Relaxed point defects in CaCdN (P4/nmm)

Each is one defect in a periodic cell, named by the atoms that it adds and removes. Nearby atoms may have rearranged, and its site needn't be the most stable one. Unless it was free, the lattice is the bulk crystal's, which may come from another functional.

One N vacancy (Ca16Cd16N15), relaxed in r2SCAN:
47
Lattice="-6.985 -6.985 0 0 6.985 8.6334 -13.97 13.97 17.2669" pbc="T T T"
Cd -6.112 -2.68 2.696
Cd -2.559 0.873 2.696
Cd -7.902 -0.917 4.416
Cd -4.321 2.664 4.416
Cd -0.96 2.707 4.472
Ca -6.112 0.873 6.417
N -11.35 -0.874 6.597
N -7.838 -0.854 6.576
N -7.838 2.6 6.576
N -4.385 2.6 6.576
Ca -9.59 0.873 6.747
Ca -6.112 4.351 6.747
Ca -2.619 4.366 6.743
Ca -11.363 2.607 9.035
Ca -7.972 2.734 8.991
Ca -7.845 6.125 9.035
Ca -4.378 6.125 9.035
N -13.097 0.873 9.225
N -9.502 0.873 9.197
N -6.112 4.263 9.197
N -9.604 4.366 9.17
Cd -13.097 4.426 11.33
Cd -9.604 4.366 11.313
Cd -9.665 7.858 11.33
Cd -6.112 7.858 11.361
Cd -7.902 9.649 13.049
Cd -14.93 6.025 13.105
Cd -11.263 6.025 13.105
Cd -11.263 9.692 13.105
N -18.355 6.131 15.21
N -14.844 6.111 15.23
N -14.844 9.605 15.23
N -11.35 9.605 15.23
Ca -16.604 7.858 15.38
Ca -13.097 7.858 15.395
Ca -13.097 11.365 15.38
Ca -9.604 11.351 15.377
Ca -18.221 9.719 17.624
Ca -14.957 12.983 17.624
Ca -11.236 12.983 17.624
Ca -14.83 9.592 17.668
N -16.692 7.858 17.831
N -16.589 11.351 17.803
N -13.097 11.453 17.831
Cd -16.589 11.351 19.947
Cd -13.097 14.843 20.245
Cd -18.291 13.053 21.683
